Relaxed structures: amorphous SiO2/HfO2 with an oxide layer of 75% Ag and 25% Ac

Each slab has the added oxide between SiO2 below and HfO2 above. Learned potentials melted, quenched and relaxed it. DFT then relaxed only its middle, for up to 12 steps.

A slab (Ac2Ag6Hf24O102Si24), relaxed in r2SCAN:
158
Lattice="10.5 0 0 0 10.5 0 0 0 29" pbc="T T F"
O 1.194 2.421 5.263
O 9.444 0.815 5.622
O 1.853 4.984 5.645
O 3.773 2.955 5.688
O 1.628 7.661 5.74
O 5.391 8.342 5.896
O 7.312 9.922 5.921
O 5.031 0.62 6.037
Si 2.246 3.444 5.98
O 3.962 6.274 5.966
O 1.341 10.381 6.041
Si 0.433 1.247 6.084
O 9.752 8.802 6.211
Si 2.404 6.354 6.335
O 6.418 5.698 6.467
Si 0.856 8.887 6.479
Si 5.823 9.786 6.51
Si 8.786 10.09 6.474
Si 4.861 2.137 6.595
O 6.269 3.005 6.607
Si 5.295 6.881 6.61
Si 6.443 4.4 7.46
O 0.125 1.775 7.588
O 2.088 3.343 7.579
O 2.34 6.485 7.964
O 4.353 1.982 8.146
O 1.108 8.76 8.076
O 5.719 9.681 8.139
O 8.699 10.322 8.089
O 5.27 7.155 8.212
O 5.158 4.375 8.455
O 7.704 4.504 8.491
Si 0.986 2.712 8.568
Si 1.553 7.498 8.978
Si 5.941 8.342 9.068
Si 7.88 0.998 9.18
Si 5.107 2.857 9.222
O 0.121 3.906 9.215
O 7.588 8.037 9.198
O 6.487 1.976 9.293
O 8.901 2.216 9.256
Si 8.961 3.817 9.41
O 10.433 7.057 9.351
O 1.794 1.907 9.776
Si 9.045 7.746 9.982
O 2.505 7.759 10.22
O 5.128 8.435 10.43
O 4.148 3.026 10.539
Ag 1.343 10.166 10.508
O 7.753 0.276 10.58
O 9.644 9.101 10.667
O 8.742 4.302 10.922
Si 2.592 2.551 11.104
O 8.515 6.824 11.195
Si 3.734 8.16 11.311
O 1.742 3.898 11.376
Ag 4.243 5.132 11.357
Si 8.729 10.057 11.685
Si 9.13 5.539 11.916
O 3.291 9.559 11.926
O 0.23 5.768 12.154
O 4.033 6.97 12.347
O 9.815 0.474 12.438
O 2.735 1.739 12.441
O 7.647 9.307 12.574
Ag 5.454 10.086 12.605
Si 1.159 4.569 12.762
Ag 1.276 10.311 13.207
O 8.475 5.275 13.36
O 0.074 3.682 13.665
O 2.443 4.821 13.659
Ag 8.182 8.41 14.343
Ag 9.182 0.616 14.51
Si 9.221 4.289 14.473
O 5.606 0.644 14.716
O 8.163 3.14 14.808
Ac 2.938 2.449 14.935
O 5.157 3.477 14.891
Ac 4.249 5.872 14.952
O 2.639 9.872 14.969
O 5.684 8.011 15.25
Hf 6.567 2.239 15.62
O 9.686 5.157 15.728
O 0.577 8.232 15.651
Hf 4.647 9.818 15.772
Si 1.95 8.929 16.111
O 8.022 0.843 16.251
O 2.999 4.366 16.302
O 8.07 7.588 16.312
O 3.191 7.892 16.425
O 3.816 0.868 16.709
Hf 10.057 6.882 16.724
Si 6.507 7.796 16.677
O 5.959 9.243 17.364
O 5.92 6.509 17.461
O 6.331 2.304 17.613
O 1.264 6.161 17.616
O 1.845 9.569 17.639
O 1.343 2.488 17.756
Hf 8.093 1.04 18.24
Hf 2.249 4.367 18.15
Hf 2.715 0.994 18.449
O 9.769 7.797 18.389
O 10.047 0.533 18.518
Hf 2.539 7.569 18.601
O 3.614 2.906 18.817
O 8.801 2.753 18.952
O 3.5 5.76 18.982
O 8.017 9.675 19.118
O 4.296 8.157 19.277
O 4.378 0.51 19.373
Hf 0.128 2.458 19.513
Hf 5.428 2.535 19.468
Hf 5.417 6.231 19.477
Hf 10.022 9.326 19.529
Hf 5.857 9.533 19.536
O 1.164 4.145 19.881
O 6.166 4.381 19.878
O 1.451 0.886 20.041
O 6.708 0.99 19.975
O 1.339 8.137 19.998
O 6.642 7.713 20.055
O 0.057 2.59 21.652
O 5.307 2.588 21.654
O 0.056 6.091 21.651
O 5.306 6.091 21.652
O 0.056 9.592 21.65
O 5.305 9.589 21.651
O 2.585 2.582 21.848
O 7.834 2.584 21.849
O 2.584 6.081 21.848
O 7.835 6.082 21.85
O 2.584 9.582 21.848
O 7.834 9.582 21.847
Hf 1.471 0.833 22.137
Hf 6.721 0.832 22.136
Hf 1.472 4.332 22.136
Hf 6.722 4.334 22.137
Hf 1.472 7.833 22.134
Hf 6.721 7.833 22.136
Hf 4.057 2.582 23.238
Hf 9.308 2.583 23.238
Hf 4.056 6.082 23.237
Hf 9.308 6.083 23.236
Hf 4.057 9.581 23.236
Hf 9.307 9.582 23.237
O 0.103 0.837 23.61
O 5.353 0.834 23.608
O 0.103 4.338 23.606
O 5.352 4.337 23.609
O 0.103 7.838 23.607
O 5.352 7.837 23.609
O 2.912 0.831 23.662
O 8.162 0.832 23.661
O 2.911 4.331 23.663
O 8.162 4.332 23.665
O 2.912 7.831 23.66
O 8.163 7.832 23.662

A slab (Ac2Ag6Hf24O102Si24), relaxed in r2SCAN:
158
Lattice="10.5 0 0 0 10.5 0 0 0 29" pbc="T T F"
O 4.05 3.231 5.291
O 6.595 4.036 5.364
O 1.349 4.02 5.544
O 7.47 6.649 5.555
O 6.12 1.372 5.701
O 5.039 7.69 5.71
O 3.249 5.728 5.774
Si 5.555 2.891 5.876
O 6.96 9.418 5.911
Si 2.902 4.169 6.024
O 9.084 4.483 5.963
Si 7.578 5.099 6.128
Si 6.583 7.89 6.191
O 8.576 0.774 6.383
Si 0.034 3.964 6.528
Si 3.808 7.034 6.538
Si 7.029 0.372 6.637
O 2.605 8.134 6.648
O 0.008 2.388 6.916
O 0.534 10.145 6.88
Si 9.966 0.881 7.193
O 5.448 2.96 7.482
Si 1.488 8.949 7.534
O 2.979 3.756 7.615
O 0.316 5.029 7.72
O 6.995 5.216 7.664
O 6.71 7.757 7.815
O 4.504 6.445 7.912
O 0.514 7.755 8.09
O 6.599 0.377 8.262
Si 4.164 3.02 8.44
Si 6.077 6.374 8.382
O 2.411 9.719 8.62
O 9.461 0.794 8.722
Si 0.559 6.25 8.731
O 3.743 1.508 8.848
O 2.113 6.033 9.312
Si 2.615 0.547 9.523
O 1.294 1.474 9.611
O 3.948 3.914 9.803
Si 6.905 10.392 9.789
Si 10.216 1.659 9.889
O 9.957 3.266 9.9
O 10.107 5.972 10.018
O 6.114 6.216 9.953
O 8.215 9.449 10.194
Si 2.852 5.022 10.385
O 5.611 9.581 10.396
Si 10.352 4.539 10.828
O 7.288 1.036 10.923
O 2.883 10.442 10.976
O 1.481 4.438 11.163
O 9.709 1.024 11.26
O 3.896 5.759 11.409
Si 5.496 6.129 11.447
Si 8.479 10.3 11.622
O 9.283 4.616 12.027
Ag 10.346 7.594 12.05
Si 5.712 9.169 11.985
O 6.53 5.123 12.21
O 5.563 7.569 12.16
Si 2.929 9.98 12.516
O 7.116 9.676 12.619
O 9.525 9.687 12.728
Ag 7.686 2.191 12.854
Si 8.038 5.324 12.893
O 2.212 8.548 12.861
O 4.518 9.829 12.858
O 8.348 6.842 13.185
O 2.263 0.638 13.401
Ag 0.007 1.357 13.351
O 8.009 4.297 14.156
Si 1.864 7.977 14.415
O 0.287 7.779 14.545
O 2.682 6.613 14.755
Ac 8.584 8.701 14.762
O 8.131 1.49 14.963
Ag 1.805 4.57 15.002
O 4.288 1.433 15.158
O 0.995 2.485 15.212
Hf 2.357 0.93 15.397
O 2.377 9.226 15.417
Ag 4.626 8.735 15.523
Ag 4.698 5.917 15.615
Si 7.596 4.38 15.762
Hf 6.093 1.434 15.854
O 6.292 3.435 15.926
O 6.527 9.917 15.918
O 7.169 5.962 15.972
Hf 9.746 1.833 16.218
O 0.443 0.148 16.309
O 8.959 3.833 16.532
O 3.297 4.821 17.117
O 2.895 0.492 17.384
O 8.343 0.671 17.487
O 3.048 7.824 17.59
O 5.73 8.02 17.556
O 8.303 8.186 17.559
Hf 1.654 9.364 17.638
O 5.607 1.196 17.835
O 0.52 7.609 17.814
Hf 1.939 6.01 17.928
Hf 7.077 6.511 17.974
Hf 6.817 9.767 17.977
O 10.296 2.337 18.155
O 7.216 4.509 18.17
O 0.377 5.001 18.492
Hf 9.146 4.093 18.762
Ac 4.823 4.042 18.858
O 0.218 9.826 19.041
Hf 3.989 0.665 19.097
Hf 9.591 8.055 19.135
Hf 9.409 0.893 19.201
Hf 4.341 7.851 19.161
O 5.616 6.287 19.336
O 8.552 6.257 19.439
O 5.398 9.64 19.425
O 3.212 2.399 19.631
O 2.929 6.164 19.62
O 2.825 9.512 19.553
O 8.185 9.621 19.637
O 8.241 2.51 19.714
O 4.181 0.82 21.29
O 9.43 0.821 21.284
O 4.179 4.316 21.291
O 9.428 4.318 21.286
O 4.176 7.814 21.285
O 9.426 7.816 21.279
O 1.651 0.819 21.484
O 6.899 0.816 21.481
O 1.649 4.317 21.485
O 6.898 4.315 21.483
O 1.645 7.817 21.474
O 6.896 7.816 21.473
Hf 2.765 2.569 21.775
Hf 8.014 2.566 21.768
Hf 2.762 6.069 21.768
Hf 8.012 6.067 21.762
Hf 2.763 9.566 21.766
Hf 8.012 9.566 21.761
Hf 0.176 0.816 22.871
Hf 5.427 0.814 22.875
Hf 0.174 4.317 22.874
Hf 5.426 4.315 22.876
Hf 0.173 7.816 22.866
Hf 5.426 7.814 22.869
O 9.377 2.569 23.246
O 4.127 6.07 23.246
O 9.375 6.072 23.242
O 4.129 9.565 23.241
O 9.378 9.568 23.236
O 1.319 2.567 23.298
O 4.128 2.569 23.255
O 6.571 2.563 23.295
O 1.318 6.07 23.292
O 6.571 6.067 23.29
O 1.32 9.564 23.291
O 6.572 9.562 23.291

A slab (Ac2Ag6Hf24O102Si24), relaxed in r2SCAN:
158
Lattice="10.5 0 0 0 10.5 0 0 0 29" pbc="T T F"
O 5.556 5.339 5.381
O 2.915 6.08 5.408
O 3.831 10.454 5.421
O 4.749 7.971 5.502
O 6.627 9.704 5.525
O 1.243 9.675 5.655
O 7.293 3.114 5.933
Si 4.431 6.442 5.887
O 9.223 9.119 5.923
O 1.045 4.351 6.042
O 0.517 7.113 6.04
Si 5.069 9.499 5.96
Si 2.395 0.167 6.219
O 1.891 1.73 6.274
O 9.864 2.401 6.345
Si 1.555 5.878 6.298
Si 6.113 4.17 6.38
Si 0.204 8.68 6.432
Si 7.862 9.688 6.601
Si 0.844 2.901 6.778
Si 8.362 2.306 6.911
O 4.822 3.277 6.852
O 8.015 0.734 7.09
O 4.457 6.346 7.501
O 5.171 9.845 7.56
O 6.718 4.893 7.718
O 2.683 10.059 7.706
O 7.599 8.615 7.816
O 1.917 5.953 7.879
O 0.293 8.938 8.039
Si 4.509 2.993 8.432
O 8.348 3.036 8.382
O 0.941 3.118 8.392
Si 4.021 10.445 8.541
O 3.85 1.557 8.631
Si 3.371 5.82 8.564
Si 7.117 3.914 8.962
O 3.652 4.265 8.981
O 5.887 2.921 9.275
Si 7.617 8.453 9.431
Si 10.339 9.344 9.506
O 9.639 0.313 9.657
O 3.461 6.739 9.877
O 6.817 7.138 9.866
Si 0.924 2.942 9.995
O 9.19 8.275 9.967
O 4.085 9.806 9.99
O 6.989 9.727 10.18
O 7.47 4.699 10.319
O 1.718 1.559 10.381
O 1.101 9.377 10.54
O 1.466 4.309 10.618
O 9.915 2.708 10.657
Si 9.43 1.199 11.034
Si 6.889 6.046 11.066
Si 1.485 0.28 11.361
Si 3.922 6.645 11.419
O 7.921 1.186 11.588
O 5.33 5.817 11.569
Si 4.173 9.726 11.607
Si 7.079 10.245 11.746
O 4.185 8.148 11.989
O 0.046 0.588 12.109
O 5.499 10.484 12.144
Si 1.585 4.755 12.209
O 2.839 10.482 12.179
O 2.842 5.839 12.283
O 7.734 6.376 12.356
Ag 8.95 4.07 12.517
O 0.272 5.561 12.627
O 7.883 9.299 12.703
Ac 9.879 7.85 12.933
O 1.907 3.39 12.995
Ag 3.877 3.368 13.784
O 1.301 8.586 14.058
O 8.112 4.7 14.562
Ac 6.044 6.13 14.552
Ag 1.816 2.161 15.108
Ag 7.256 2.652 15.235
O 5.214 4.019 15.175
O 9.573 6.86 15.178
O 3.946 7.097 15.238
Ag 2.302 4.926 15.31
Si 9.339 5.276 15.423
O 10.482 4.123 15.56
Hf 2.17 7.945 15.656
Ag 4.801 0.23 16.781
O 3.283 2.381 16.842
O 1.274 6.432 16.777
O 8.709 1.785 17.002
O 6.167 5.658 17.041
O 6.109 8.607 16.982
O 3.369 8.879 16.995
O 6.03 2.136 17.086
O 9 5.369 17.074
O 0.813 9.042 17.061
O 8.786 9.029 17.097
O 0.722 1.796 17.183
Hf 4.717 3.728 17.347
O 3.616 5.484 17.255
Hf 9.929 7.376 17.444
Hf 9.902 3.396 17.458
Hf 4.691 7.277 17.517
Hf 9.901 0.165 17.582
Hf 2.243 2.023 18.622
Hf 7.229 8.988 18.609
Hf 7.207 1.854 18.667
Hf 7.345 5.439 18.689
Hf 2.166 5.581 18.695
Hf 2.176 9.142 18.727
O 3.192 0.317 18.839
O 8.419 3.635 18.808
O 8.424 7.185 18.798
O 0.701 3.889 18.906
O 8.489 0.213 18.967
O 3.256 3.749 18.972
O 3.222 7.324 18.991
O 6.016 0.179 19.126
O 5.918 3.806 19.078
O 0.622 7.198 19.107
O 0.652 0.138 19.154
O 5.922 7.205 19.16
O 1.812 1.986 20.78
O 7.062 1.986 20.778
O 1.813 5.486 20.782
O 7.063 5.488 20.78
O 1.816 8.981 20.785
O 7.064 8.984 20.781
O 4.536 1.994 20.974
O 9.785 1.985 20.972
O 4.534 5.497 20.976
O 9.786 5.489 20.976
O 4.536 8.992 20.976
O 9.787 8.986 20.975
Hf 0.401 0.237 21.263
Hf 5.651 0.242 21.262
Hf 0.401 3.737 21.263
Hf 5.651 3.745 21.262
Hf 0.405 7.238 21.267
Hf 5.653 7.243 21.264
Hf 3.065 1.992 22.364
Hf 8.313 1.985 22.363
Hf 3.065 5.493 22.368
Hf 8.316 5.487 22.365
Hf 3.068 8.99 22.369
Hf 8.317 8.986 22.365
O 1.77 0.242 22.738
O 7.018 0.24 22.737
O 1.769 3.743 22.738
O 7.019 3.741 22.736
O 1.774 7.237 22.743
O 7.024 7.238 22.738
O 4.211 0.244 22.787
O 9.461 0.236 22.787
O 4.212 3.744 22.788
O 9.461 3.735 22.786
O 4.217 7.245 22.795
O 9.465 7.238 22.793

A slab (Ac2Ag6Hf24O102Si24), relaxed in r2SCAN:
158
Lattice="10.5 0 0 0 10.5 0 0 0 29" pbc="T T F"
O 7.792 6.409 5.39
O 9.318 0.576 5.504
O 6.5 4.325 5.543
O 5.131 6.697 5.498
O 0.735 9.336 5.528
O 4.4 3.028 5.58
O 9.634 3.344 5.674
O 7.236 1.981 5.829
O 1.735 3.892 5.765
O 2.828 7.731 5.787
O 10.344 5.91 5.881
Si 6.416 5.857 5.965
Si 5.953 2.95 6.145
O 9.013 8.357 6.144
Si 8.843 1.992 6.164
Si 9.833 9.723 6.24
Si 0.259 4.372 6.285
Si 9.035 6.769 6.346
Si 2.049 9.017 6.385
Si 3.193 3.701 6.493
O 2.794 10.474 6.493
Si 3.943 6.858 6.601
O 3.531 5.275 6.974
O 3.059 2.506 7.616
O 6.294 5.914 7.594
O 9.304 1.963 7.733
O 5.747 2.725 7.734
Si 2.815 0.906 7.845
O 4.352 7.884 7.837
O 9.842 10.011 7.84
O 0.318 4.396 7.912
O 8.743 6.346 7.918
O 1.593 8.544 7.868
O 1.346 0.961 8.536
Si 10.226 0.905 8.567
O 3.918 0.04 8.73
Si 7.461 5.685 8.696
O 7.516 4.09 9.013
O 1.815 6.241 9.144
Si 4.304 8.994 9.084
Si 6.363 2.932 9.216
Si 0.836 4.96 9.306
Si 1.746 7.852 9.306
O 6.776 1.439 9.783
O 1.526 3.702 10.049
O 3.119 8.371 10.018
O 5.628 9.387 9.961
O 9.803 0.912 10.119
O 7.188 6.393 10.116
O 0.456 8.35 10.1
O 5.226 3.499 10.231
O 10.165 5.448 10.318
Si 5.963 0.341 10.718
O 4.651 1.175 11.261
O 8.671 8.073 11.414
Si 10.252 8.355 11.54
Si 4.655 2.787 11.592
Si 1.618 3.267 11.602
Si 7.693 6.769 11.61
Si 10.223 0.87 11.684
O 1.052 1.786 11.886
Si 10.274 5.594 11.941
O 3.166 3.305 11.97
O 6.752 10.372 12.046
O 0.023 9.822 12.169
O 8.696 5.607 12.348
O 0.387 7.061 12.345
O 0.702 4.356 12.47
O 9.051 1.413 12.623
O 6.587 6.93 12.719
O 5.56 3.177 12.847
Ag 5.367 8.84 13.05
Hf 7.805 0.261 13.771
Ag 9.432 3.301 14.221
O 8.275 9.015 14.532
O 6.34 1.196 14.79
Hf 5.326 3.218 14.81
O 4.455 7.77 14.759
O 3.486 2.373 14.94
Ag 2.923 9.157 14.924
Ac 7.543 6.284 14.954
O 9.885 5.635 15.148
O 7.296 3.67 15.202
O 8.949 1.083 15.346
O 5.124 5.243 15.268
O 2.604 5.945 15.388
O 1.38 10.391 15.462
Si 4.117 6.464 15.65
Hf 2.089 1.639 16.01
O 0.831 3.25 16.178
Hf 0.933 5.467 16.236
Hf 7.414 1.857 16.423
Ac 9.62 9.434 16.5
O 5.522 2.597 16.985
O 4.35 6.915 17.23
O 8.069 7.475 17.206
O 0.722 7.196 17.363
O 7.688 0.188 17.523
O 8.448 3.253 17.629
Ag 2.759 8.689 17.59
O 3.077 1.409 17.724
O 0.421 1.097 17.98
Hf 10.373 3.036 18.048
O 0.955 4.737 18.245
O 4 4.579 18.647
Hf 4.456 2.741 18.669
O 6.561 5.465 19.032
Hf 7.895 7.095 19.074
O 9.2 5.459 19.24
Hf 4.529 6.38 19.172
Hf 0.674 6.493 19.26
Hf 1.796 0.806 19.427
Hf 7.823 3.98 19.439
Ag 5.081 9.992 19.377
Ag 7.728 0.418 19.525
O 2.842 9.754 19.526
O 2.632 7.036 19.662
O 6.193 2.734 19.789
O 6.067 7.861 19.751
O 9.709 7.907 19.763
O 2.686 2.498 19.881
O 9.598 2.796 19.88
O 0.92 1.212 21.463
O 4.417 1.213 21.462
O 7.918 1.214 21.464
O 0.92 6.464 21.454
O 4.421 6.465 21.454
O 7.922 6.465 21.456
O 4.417 3.739 21.65
O 7.923 8.993 21.649
O 0.92 3.739 21.652
O 7.919 3.741 21.652
O 0.92 8.991 21.652
O 4.425 8.992 21.651
Hf 2.668 2.622 21.945
Hf 6.168 2.625 21.942
Hf 9.668 2.624 21.944
Hf 2.672 7.876 21.935
Hf 6.173 7.876 21.936
Hf 9.671 7.876 21.938
Hf 0.921 5.212 23.04
Hf 4.419 5.212 23.038
Hf 7.92 5.213 23.04
Hf 0.921 10.459 23.046
Hf 4.423 10.46 23.045
Hf 7.922 10.46 23.046
O 2.668 1.252 23.421
O 6.165 1.257 23.418
O 9.672 1.255 23.418
O 2.669 6.505 23.407
O 6.17 6.508 23.41
O 9.673 6.506 23.412
O 2.671 4.062 23.469
O 6.168 4.067 23.464
O 9.669 4.065 23.467
O 2.673 9.31 23.465
O 6.175 9.313 23.467
O 9.668 9.311 23.47

A slab (Ac2Ag6Hf24O102Si24), relaxed in r2SCAN:
158
Lattice="10.5 0 0 0 10.5 0 0 0 29" pbc="T T F"
O 3.676 7.601 5.354
O 3.082 10.198 5.487
O 2.122 2.226 5.65
O 2.661 4.949 5.644
O 5.307 5.463 5.569
O 0.123 4.007 5.845
O 5.762 9.239 5.86
Si 3.829 6.07 5.95
Si 4.127 9.036 6.032
O 0.396 0.261 6.078
O 7.866 4.524 6.102
O 7.292 7.121 6.094
Si 1.979 0.696 6.226
O 8.884 2.026 6.203
Si 1.704 3.715 6.207
O 8.358 9.813 6.157
Si 6.698 5.622 6.449
Si 9.169 3.607 6.527
Si 7.172 8.71 6.526
Si 9.377 0.523 6.655
O 3.804 6.419 7.533
O 4.008 9.13 7.649
O 2.336 0.606 7.821
O 1.901 3.538 7.809
O 6.119 5.39 8.001
O 9.402 3.874 8.113
O 7.287 8.563 8.16
O 9.405 0.626 8.283
O 8.967 6.445 8.396
Si 3.455 10.267 8.645
Si 4.685 5.792 8.725
Si 9.754 5.168 9.017
O 0.86 5.498 9.07
Si 8.414 7.812 9.071
O 4.608 0.813 9.167
Si 1.972 4.289 9.203
O 9.806 8.706 9.194
O 3.53 4.747 9.397
Si 9.775 10.266 9.577
O 5.09 6.693 9.997
O 3.003 9.6 10.095
O 0.581 0.521 10.2
O 1.424 3.151 10.324
O 6.708 1.833 10.36
O 9.266 5.054 10.527
O 7.804 7.655 10.524
Si 5.153 1.346 10.61
O 8.544 10.419 10.614
O 9.321 2.344 10.821
Si 0.401 1.981 10.901
Si 8.041 1.374 11.122
O 4.37 2.51 11.352
O 5.111 10.442 11.492
Si 4.899 6.708 11.622
Si 3.739 9.572 11.568
O 4.056 8.048 11.992
Si 7.797 7.548 12.12
Si 9.493 5.099 12.151
O 4.236 5.411 12.23
Ag 6.105 3.914 12.268
O 6.336 6.879 12.412
O 0.76 1.755 12.479
O 0.493 4.812 12.582
O 9.031 6.645 12.634
O 7.666 1.155 12.685
O 8.301 4.16 12.683
O 2.884 10.144 12.838
Ac 2.68 3.701 12.854
O 7.824 8.946 12.893
Si 7.995 10.361 13.643
O 9.597 0.035 13.933
Si 0.146 1.282 13.963
Si 3.007 0.298 14.332
O 4.058 1.556 14.386
Ag 7.753 3.421 14.494
Ag 5.271 7.926 14.466
O 1.503 0.762 14.728
O 10.089 2.522 14.761
O 6.93 10.365 14.848
O 2.753 4.581 15.011
Ag 8.767 6.172 15.174
Ag 5.777 5.155 15.365
O 3.699 9.917 15.517
Hf 5.447 0.833 15.794
O 6.498 2.516 15.841
O 3.458 7.326 15.779
O 6.9 7.175 15.919
Hf 1.965 6.055 16.026
O 0.228 7.066 16.011
Ag 3.497 3.17 16.779
Ac 0.088 2.626 17.16
Hf 3.526 8.579 17.309
O 5.474 9.631 17.301
O 8.389 1.342 17.438
O 1.476 4.643 17.384
O 5.513 4.38 17.533
O 1.62 9.518 17.466
O 8.57 4.112 17.553
Hf 6.87 8.073 17.627
O 8.746 9.012 17.625
O 5.152 1.573 17.719
Hf 0.096 8.171 17.757
Hf 6.955 2.8 17.885
O 2.148 7.081 18.025
O 2.278 1.727 18.11
O 4.902 7.303 18.245
O 7.276 6.567 18.868
O 10.253 6.586 18.916
Hf 8.693 0.185 19.049
Hf 1.641 0.255 19.134
Hf 5.342 5.507 19.093
Hf 5.416 0.191 19.176
O 10.372 1.253 19.179
Hf 8.762 5.232 19.174
Hf 1.604 5.449 19.179
O 3.547 9.7 19.437
O 7.001 1.434 19.497
O 3.482 4.7 19.579
O 0.014 9.282 19.596
O 6.92 9.355 19.553
O 6.958 4.135 19.659
O 0.033 4.159 19.654
O 1.737 0.115 21.273
O 5.237 0.118 21.268
O 8.728 0.117 21.27
O 1.739 5.367 21.278
O 5.241 5.37 21.28
O 8.73 5.368 21.282
O 1.741 2.838 21.467
O 5.238 2.841 21.472
O 8.736 2.841 21.47
O 1.74 8.088 21.469
O 5.243 8.088 21.473
O 8.739 8.088 21.469
Hf 3.49 3.954 21.76
Hf 6.987 3.958 21.763
Hf 10.489 3.955 21.759
Hf 3.492 9.202 21.753
Hf 6.989 9.204 21.753
Hf 10.489 9.203 21.755
Hf 1.739 1.365 22.857
Hf 5.238 1.364 22.856
Hf 8.735 1.367 22.856
Hf 1.74 6.618 22.861
Hf 5.241 6.617 22.866
Hf 8.739 6.618 22.865
O 3.491 0.068 23.226
O 6.984 0.071 23.228
O 10.482 0.07 23.226
O 3.49 5.32 23.235
O 6.987 5.321 23.244
O 10.49 5.321 23.233
O 3.486 2.51 23.286
O 6.987 2.513 23.286
O 10.49 2.511 23.279
O 3.49 7.762 23.284
O 6.992 7.766 23.288
O 10.49 7.763 23.284

A slab (Ac2Ag6Hf24O102Si24), relaxed in r2SCAN:
158
Lattice="10.5 0 0 0 10.5 0 0 0 29" pbc="T T F"
O 2.317 4.683 5.439
O 4.77 3.497 5.633
O 10.159 4.002 5.602
O 4.715 6.122 5.71
O 7.372 3.883 5.991
Si 3.841 4.795 6.032
O 1.594 2.268 6.213
Si 1.159 3.825 6.228
O 6.919 7.622 6.244
O 6.469 1.469 6.465
Si 6.066 3.047 6.516
O 2.811 0.039 6.585
Si 8.874 3.632 6.553
O 8.157 9.908 6.586
Si 5.41 7.195 6.72
O 8.982 2.022 6.847
O 4.389 8.449 6.788
O 9.612 7.793 7
Si 7.846 0.887 7.142
Si 8.081 8.376 7.127
Si 2.26 1.358 7.362
Si 3.17 9.232 7.479
O 3.602 4.779 7.631
O 1.856 8.238 7.645
O 1.033 4.197 7.814
O 8.996 4.578 7.876
O 5.712 3.369 8.088
Si 0.318 7.854 8.121
O 3.384 2.216 8.174
O 5.585 6.609 8.235
O 1.217 0.791 8.464
Si 4.162 3.597 8.573
O 7.768 0.681 8.728
Si 10.361 4.846 8.729
O 7.567 8.204 8.687
O 0.245 6.421 8.894
O 3.718 9.927 8.855
O 10.392 9.069 9.097
Si 6.216 7.55 9.453
Si 0.822 10.258 9.67
O 3.976 3.963 10.141
Si 8.52 0.847 10.169
O 10.296 4.164 10.181
O 4.986 8.366 10.205
O 10.16 0.623 10.444
Si 3.807 9.557 10.394
O 8.344 2.397 10.527
O 6.875 6.727 10.649
O 2.039 9.616 10.576
Si 9.156 3.595 11.225
O 7.821 10.352 11.236
O 4.295 0.117 11.447
Si 3.343 4.648 11.453
O 8.057 4.685 11.544
O 3.157 6.171 11.548
Ag 1.227 1.956 11.895
Si 7.367 6.046 12.008
O 2.831 3.626 12.54
O 9.938 3.139 12.552
Si 7.655 10.383 12.84
O 6.033 5.627 12.866
O 8.335 6.854 12.973
Ag 3.142 0.538 13.058
O 7.327 1.443 13.239
Ag 3.444 7.413 13.332
O 6.332 9.483 13.253
O 8.893 9.826 13.717
Ag 0.166 4.45 13.924
Ag 0.366 0.164 14.139
O 5.652 3.377 14.171
Si 5.723 5.052 14.343
Si 6.447 1.979 14.466
Si 5.452 9.701 14.61
O 4.243 5.48 14.747
O 3.884 9.229 14.651
O 5.312 0.841 14.808
O 2.416 0.911 15.047
Ac 3.018 3.523 15.142
Ac 8.454 7.697 15.097
O 6.792 5.48 15.497
Ag 8.666 3.949 15.579
O 1.067 5.133 15.606
O 6.335 8.901 15.698
O 7.261 2.101 15.829
O 1.546 9.007 15.821
Si 2.828 10.03 15.926
O 4.148 9.948 17.006
O 4.853 3.652 17.225
O 10.004 7.196 17.217
O 9.987 0.144 17.457
O 2.019 0.254 17.471
O 2.112 3.439 17.471
O 10.085 3.484 17.455
O 4.815 7.061 17.487
O 7.347 7.184 17.478
Hf 0.815 5.371 17.587
O 6.981 0.12 17.705
Hf 6.265 2.061 17.687
O 7.375 3.776 17.684
Hf 6.057 5.42 17.715
O 2.006 7.063 17.664
Hf 0.775 8.8 17.74
Hf 5.946 8.781 17.767
Hf 0.67 1.815 17.969
O 4.577 1.71 18.862
Hf 3.4 0.042 19.003
Hf 8.594 0.07 19.01
Hf 3.474 3.56 18.964
Hf 3.458 7.031 19.023
Hf 8.688 7.132 19.008
Hf 8.772 3.671 19.095
O 9.856 5.423 19.097
O 4.612 5.265 19.201
O 9.787 8.85 19.216
O 4.571 8.879 19.293
O 9.803 1.829 19.401
O 7.316 1.943 19.446
O 2.086 5.231 19.398
O 2.009 8.921 19.417
O 2.057 1.832 19.503
O 7.294 5.471 19.469
O 7.282 8.815 19.465
O 3.203 0.105 21.128
O 8.454 0.098 21.136
O 3.201 3.607 21.132
O 8.451 3.604 21.136
O 3.196 7.114 21.13
O 8.448 7.103 21.134
O 0.677 0.106 21.323
O 5.928 0.105 21.329
O 0.675 3.607 21.324
O 5.928 3.605 21.33
O 0.672 7.108 21.324
O 5.923 7.105 21.327
Hf 1.793 1.856 21.613
Hf 7.043 1.854 21.622
Hf 1.79 5.359 21.615
Hf 7.04 5.357 21.62
Hf 1.792 8.857 21.612
Hf 7.041 8.855 21.62
Hf 4.456 0.104 22.714
Hf 9.711 0.102 22.716
Hf 4.456 3.604 22.716
Hf 9.708 3.604 22.717
Hf 4.453 7.107 22.715
Hf 9.706 7.105 22.716
O 0.357 1.854 23.137
O 3.164 1.858 23.085
O 5.604 1.854 23.142
O 8.417 1.857 23.091
O 0.354 5.356 23.139
O 3.161 5.361 23.086
O 5.601 5.356 23.142
O 8.414 5.357 23.09
O 0.356 8.855 23.139
O 3.163 8.861 23.086
O 5.604 8.853 23.142
O 8.414 8.854 23.093
